Relaxed point defects in Bi7RhBr8 (P21/c)

Each is one defect in a periodic cell, named by the atoms that it adds and removes. Nearby atoms may have rearranged, and its site needn't be the most stable one. Unless it was free, the lattice is the bulk crystal's, which may come from another functional.

One interstitial Li atom (Bi56Br64LiRh8, charge +1), loosely relaxed in r2SCAN+rVV10:
129
Lattice="9.1196 -14.6288 -0.2682 -9.1196 -14.6288 0.2682 -9.2151 0 -15.277" pbc="T T T"
Br -7.969 -26.022 -15.25
Br -7.993 -11.401 -15.266
Bi -5.141 -11.384 -15.156
Bi -14.236 -11.361 -14.886
Br -7.481 -20.357 -14.778
Li -9.767 -15.45 -14.754
Br -7.504 -5.81 -14.784
Br -7.307 -15.283 -14.474
Br -16.435 -15.332 -14.182
Bi -4.696 -5.982 -14.053
Bi -4.665 -20.604 -14.005
Bi -4.338 -15.455 -13.503
Bi -13.693 -15.452 -13.358
Br -2.514 -11.548 -13.382
Br -10.93 -20.957 -13.328
Bi -7.333 -18.005 -13.166
Br -11.606 -11.481 -13.162
Br -10.938 -6.384 -13.235
Bi -7.403 -3.397 -13.231
Rh -4.64 -18.097 -12.93
Rh -13.826 -18.099 -12.73
Br -1.635 -15.362 -12.674
Bi -1.923 -18.299 -12.64
Bi -11.102 -18.296 -12.384
Br -10.796 -15.332 -12.437
Bi -8.985 -23.958 -12.263
Br -6.231 -23.556 -12.286
Bi 0.296 -12.496 -12.291
Bi -8.98 -9.35 -12.267
Br -6.23 -8.942 -12.275
Bi -8.804 -12.504 -11.997
Br -6.005 -27.33 -11.834
Br -6.004 -12.72 -11.821
Br -7.814 -20.003 -11.055
Br -7.818 -5.41 -11.086
Br 1.471 -16.29 -10.926
Bi -5.004 -5.221 -10.897
Bi -4.978 -19.848 -10.844
Bi -4.85 -16.674 -10.586
Br -7.609 -16.262 -10.624
Br -3.038 -8.059 -10.551
Br -3.06 -22.715 -10.492
Bi -2.778 -10.955 -10.512
Bi -14.016 -16.673 -10.394
Bi -11.897 -10.982 -10.243
Rh -0.046 -10.757 -10.208
Rh -9.165 -10.771 -9.932
Br -2.19 -18.919 -9.784
Bi -6.459 -25.248 -9.698
Bi -6.458 -10.619 -9.688
Br -11.339 -18.91 -9.587
Br -2.863 -13.698 -9.618
Bi -9.373 -22.739 -9.319
Br -11.978 -13.731 -9.337
Bi -9.382 -8.125 -9.324
Bi -0.008 -13.263 -9.147
Bi -9.124 -13.277 -8.854
Br -6.556 -22.618 -8.433
Br 2.816 -12.998 -8.371
Br -6.549 -7.989 -8.449
Br -6.304 -12.991 -8.07
Bi 0.462 -18.762 -8.027
Bi -8.68 -18.736 -7.687
Br -5.806 -4.119 -7.665
Br -3.366 -25.193 -7.626
Br -5.854 -18.703 -7.615
Br -3.365 -10.515 -7.624
Bi -0.518 -10.559 -7.518
Br -2.899 -16.296 -7.186
Bi -9.646 -10.57 -7.242
Br -11.994 -16.342 -6.927
Br -2.631 -21.296 -6.813
Br -2.608 -6.642 -6.82
Bi -0.066 -16.016 -6.462
Bi -9.19 -16.005 -6.102
Bi 0.195 -21.181 -5.918
Br 2.787 -15.57 -5.942
Bi 0.233 -6.532 -5.863
Br 2.111 -10.383 -5.745
Bi -2.726 -18.673 -5.57
Br -6.342 -15.55 -5.585
Br -7.014 -10.377 -5.456
Bi -2.719 -4.057 -5.535
Rh -0.017 -18.516 -5.352
Bi 2.719 -18.303 -5.052
Rh -9.128 -18.503 -5.001
Bi 4.761 -12.627 -4.89
Br -6.09 -21.18 -4.766
Br -6.119 -6.57 -4.764
Bi -6.406 -18.29 -4.708
Br -1.598 -12.996 -4.622
Bi -4.347 -12.599 -4.645
Bi -4.208 -24.085 -4.394
Br -10.721 -13.023 -4.367
Bi -4.245 -9.432 -4.406
Br -1.4 -23.887 -4.177
Br -1.407 -9.24 -4.201
Br -3.182 -16.553 -3.454
Br -3.201 -1.926 -3.435
Bi -0.368 -16.733 -3.331
Br -2.926 -20.343 -2.973
Bi -0.18 -19.903 -3.006
Bi -9.53 -16.717 -2.969
Br -2.957 -5.706 -2.952
Br 1.584 -13.925 -2.883
Bi 1.836 -11.023 -2.888
Bi -0.204 -5.263 -2.933
Rh 4.565 -11.198 -2.569
Bi -7.293 -10.987 -2.585
Br -7.579 -13.913 -2.54
Rh -4.556 -11.166 -2.31
Br 2.433 -17.781 -2.159
Bi -1.846 -11.188 -2.082
Br 1.731 -8.273 -2.065
Bi -1.854 -25.951 -2.046
Br 1.72 -22.886 -2.002
Bi 4.366 -13.842 -1.936
Br -6.689 -17.799 -1.769
Bi -4.833 -13.81 -1.722
Bi 4.582 -8.686 -1.527
Bi -4.55 -8.658 -1.244
Br 7.172 -13.955 -1.055
Br -1.926 -13.93 -0.853
Br -1.714 -8.845 -0.482
Br -1.729 -23.57 -0.443
Bi 5.036 -17.894 -0.356
Bi -4.135 -17.897 -0.141
Br -1.168 -17.834 -0.039
Br -1.237 -3.243 0.007

One interstitial Li atom (Bi56Br64LiRh8, charge -1), loosely relaxed in r2SCAN+rVV10:
129
Lattice="9.1196 -14.6288 -0.2682 -9.1196 -14.6288 0.2682 -9.2151 0 -15.277" pbc="T T T"
Br -8.001 -25.986 -15.306
Br -8.04 -11.408 -15.231
Bi -5.17 -11.299 -15.092
Br -10.263 -3.229 -15.125
Li -0.639 -15.536 -14.976
Bi -14.273 -11.32 -14.909
Br -7.385 -5.787 -14.842
Br -7.334 -20.781 -14.664
Br -16.398 -15.281 -14.245
Br -7.185 -15.023 -14.247
Bi -4.544 -20.601 -13.885
Bi -7.097 -17.954 -13.933
Bi -13.684 -20.61 -13.808
Br -2.501 -11.372 -13.461
Bi -4.452 -15.473 -13.355
Bi -13.434 -15.451 -13.317
Bi -7.27 -3.381 -13.264
Br -10.839 -20.996 -13.213
Br -11.6 -11.49 -13.132
Br -10.759 -6.336 -13.076
Rh -13.687 -18.095 -12.748
Rh -4.587 -18.115 -12.743
Br -10.688 -15.33 -12.613
Br -1.526 -15.272 -12.617
Bi -1.934 -18.268 -12.495
Bi -10.944 -18.259 -12.431
Bi -8.92 -23.882 -12.265
Bi 0.325 -12.417 -12.334
Bi -8.98 -9.416 -12.258
Br -6.169 -23.563 -12.231
Br -6.227 -8.923 -12.234
Bi -8.76 -12.571 -11.959
Br -5.994 -27.321 -11.868
Br -5.964 -12.636 -11.738
Br -7.741 -5.403 -11.154
Br -7.943 -20.098 -10.959
Br 1.584 -16.263 -10.986
Bi -4.924 -5.228 -10.956
Bi -5.182 -19.888 -10.806
Bi -5.055 -16.734 -10.465
Bi -2.776 -10.88 -10.541
Br -3.1 -22.764 -10.446
Bi -13.898 -16.688 -10.409
Br -7.785 -16.238 -10.417
Br -3.018 -7.986 -10.446
Bi -11.888 -11.022 -10.237
Rh -0.049 -10.728 -10.23
Rh -9.164 -10.791 -9.907
Bi -6.463 -25.251 -9.698
Br -2.893 -13.627 -9.71
Bi -6.471 -10.6 -9.627
Br -2.248 -18.905 -9.547
Br -11.298 -18.709 -9.52
Br -11.923 -13.802 -9.472
Bi -9.33 -22.711 -9.294
Bi -9.42 -8.134 -9.337
Bi -0.031 -13.256 -9.212
Bi -9.087 -13.308 -8.834
Br -6.595 -7.93 -8.469
Br 2.791 -13.032 -8.426
Br -6.541 -22.693 -8.335
Bi 0.366 -18.702 -8.205
Br -6.293 -13.025 -8.056
Bi -8.733 -18.647 -7.755
Br -5.799 -4.084 -7.84
Br -3.402 -25.342 -7.598
Br -5.894 -18.808 -7.587
Br -3.367 -10.516 -7.635
Bi -0.525 -10.587 -7.537
Br -3.031 -16.121 -7.196
Bi -9.67 -10.567 -7.235
Br -2.797 -21.368 -6.781
Br -12.06 -16.161 -6.82
Br -2.731 -6.593 -6.846
Bi -0.2 -15.987 -6.56
Bi 0.035 -21.148 -6.104
Bi -9.216 -15.98 -6.056
Br 2.663 -15.529 -6.018
Bi 0.073 -6.498 -5.981
Bi -2.871 -18.612 -5.714
Br 2.067 -10.516 -5.695
Br -6.36 -15.624 -5.62
Bi -2.83 -3.959 -5.565
Rh -0.185 -18.501 -5.528
Br -7.026 -10.391 -5.529
Bi 2.576 -18.311 -5.279
Rh -9.242 -18.503 -5.041
Br -6.267 -6.575 -4.871
Bi 4.785 -12.75 -4.771
Br -6.263 -21.269 -4.716
Bi -6.498 -18.371 -4.736
Br -1.565 -12.944 -4.593
Bi -4.325 -12.588 -4.629
Bi -4.33 -24.187 -4.422
Bi -4.267 -9.397 -4.406
Br -10.696 -12.999 -4.252
Br -1.493 -23.871 -4.184
Br -1.45 -9.189 -4.186
Br -3.283 -16.556 -3.541
Bi -0.448 -16.761 -3.418
Br -3.249 -1.952 -3.373
Bi -0.305 -19.896 -3.173
Br -3.061 -20.289 -3.095
Br -3.079 -5.689 -3.003
Bi -0.323 -5.34 -3.004
Bi -9.545 -16.816 -2.917
Br 1.625 -14.018 -2.76
Bi 1.792 -11.124 -2.825
Bi -7.317 -11.052 -2.668
Br -7.522 -13.959 -2.576
Br 2.266 -17.757 -2.498
Rh 4.539 -11.205 -2.513
Rh -4.584 -11.141 -2.321
Br 1.603 -22.941 -2.178
Bi -1.877 -25.765 -2.013
Bi -1.89 -11.193 -2.021
Br 1.584 -8.364 -2.029
Br -6.721 -17.753 -1.861
Bi 4.357 -13.841 -1.798
Bi -4.73 -13.799 -1.689
Bi 4.437 -8.646 -1.567
Bi -4.682 -8.608 -1.278
Br 7.252 -13.915 -1.042
Br -1.915 -13.884 -0.86
Br -1.821 -23.348 -0.524
Br -1.858 -8.787 -0.439
Bi -4.026 -17.894 -0.156
Bi 4.656 -17.865 -0.224
Br -1.181 -17.934 -0.08

One interstitial Li atom (Bi56Br64LiRh8, atomic moments summing to 0.7 μB), loosely relaxed in r2SCAN+rVV10:
129
Lattice="9.1196 -14.6288 -0.2682 -9.1196 -14.6288 0.2682 -9.2151 0 -15.277" pbc="T T T"
Br -8.001 -25.991 -15.295
Br -8.031 -11.416 -15.241
Br -10.391 -3.235 -15.206
Bi -5.166 -11.304 -15.113
Li -0.665 -15.52 -15.001
Bi -14.274 -11.329 -14.909
Br -7.407 -5.792 -14.828
Br -7.326 -20.719 -14.734
Br -7.194 -15.142 -14.338
Br -16.435 -15.31 -14.243
Bi -4.541 -20.648 -13.918
Bi -13.7 -20.612 -13.78
Bi -7.197 -18.003 -13.725
Br -2.503 -11.382 -13.459
Bi -4.466 -15.447 -13.407
Bi -13.468 -15.45 -13.316
Br -10.849 -20.975 -13.235
Bi -7.292 -3.401 -13.238
Br -11.604 -11.485 -13.145
Br -10.779 -6.328 -13.114
Rh -4.613 -18.121 -12.827
Rh -13.711 -18.093 -12.729
Br -10.728 -15.316 -12.603
Br -1.571 -15.307 -12.633
Bi -1.95 -18.279 -12.496
Bi -10.969 -18.245 -12.434
Bi -8.937 -23.902 -12.27
Bi 0.314 -12.431 -12.322
Bi -8.976 -9.399 -12.262
Br -6.182 -23.578 -12.25
Br -6.224 -8.921 -12.239
Bi -8.781 -12.554 -11.985
Br -6.006 -27.337 -11.865
Br -5.98 -12.651 -11.784
Br -7.744 -5.406 -11.106
Br -7.873 -20.059 -11.044
Br 1.566 -16.263 -10.966
Bi -4.93 -5.208 -10.907
Bi -5.124 -19.898 -10.831
Br -3.074 -22.742 -10.472
Bi -5.012 -16.719 -10.515
Br -7.727 -16.255 -10.545
Bi -2.773 -10.882 -10.538
Br -3.014 -7.985 -10.469
Bi -13.924 -16.674 -10.388
Bi -11.887 -11.008 -10.25
Rh -0.041 -10.731 -10.225
Rh -9.159 -10.79 -9.921
Bi -6.454 -25.259 -9.696
Br -2.891 -13.632 -9.706
Br -2.236 -18.886 -9.622
Bi -6.463 -10.615 -9.647
Br -11.304 -18.717 -9.528
Br -11.943 -13.781 -9.458
Bi -9.33 -22.716 -9.304
Bi -9.4 -8.138 -9.331
Bi -0.033 -13.254 -9.195
Bi -9.099 -13.305 -8.855
Br -6.577 -7.962 -8.451
Br -6.533 -22.677 -8.369
Br 2.791 -13.033 -8.405
Bi 0.399 -18.686 -8.118
Br -6.298 -13.04 -8.084
Bi -8.726 -18.667 -7.754
Br -5.827 -4.06 -7.725
Br -3.399 -25.3 -7.614
Br -5.883 -18.789 -7.619
Br -3.376 -10.504 -7.641
Bi -0.534 -10.572 -7.535
Br -2.971 -16.152 -7.193
Bi -9.667 -10.579 -7.244
Br -2.753 -21.319 -6.801
Br -12.062 -16.182 -6.83
Br -2.727 -6.586 -6.848
Bi -0.149 -15.971 -6.482
Bi -9.219 -15.979 -6.088
Bi 0.073 -21.139 -6.041
Bi 0.08 -6.508 -5.968
Br 2.705 -15.537 -5.93
Bi -2.836 -18.61 -5.672
Br 2.058 -10.482 -5.71
Br -6.365 -15.615 -5.629
Bi -2.808 -3.969 -5.557
Br -7.036 -10.417 -5.525
Rh -0.146 -18.489 -5.442
Rh -9.218 -18.5 -5.051
Bi 2.596 -18.308 -5.139
Bi -6.477 -18.359 -4.751
Bi 4.774 -12.708 -4.814
Br -6.235 -6.567 -4.844
Br -6.255 -21.257 -4.734
Br -1.576 -12.955 -4.594
Bi -4.338 -12.592 -4.634
Bi -4.331 -24.154 -4.433
Bi -4.273 -9.41 -4.413
Br -10.71 -12.994 -4.274
Br -1.491 -23.864 -4.207
Br -1.46 -9.2 -4.193
Br -3.263 -16.546 -3.508
Br -3.246 -1.943 -3.369
Bi -0.448 -16.747 -3.349
Br -3.061 -20.301 -3.083
Bi -0.306 -19.902 -3.103
Bi -9.541 -16.788 -2.958
Br -3.062 -5.681 -2.984
Bi -0.305 -5.323 -3.007
Bi 1.787 -11.103 -2.836
Br 1.596 -14.012 -2.745
Bi -7.322 -11.056 -2.659
Br -7.531 -13.959 -2.579
Rh 4.533 -11.187 -2.537
Br 2.28 -17.849 -2.273
Rh -4.59 -11.151 -2.323
Br 1.606 -22.938 -2.177
Bi -1.882 -25.76 -2.039
Bi -1.895 -11.211 -2.029
Br 1.583 -8.355 -2.034
Br -6.721 -17.776 -1.875
Bi 4.338 -13.824 -1.847
Bi -4.739 -13.805 -1.69
Bi 4.439 -8.64 -1.57
Bi -4.674 -8.621 -1.288
Br 7.233 -13.904 -1.059
Br -1.924 -13.897 -0.866
Br -1.824 -23.356 -0.532
Br -1.855 -8.798 -0.448
Bi -4.056 -17.901 -0.151
Bi 4.819 -17.89 -0.232
Br -1.213 -17.901 -0.08
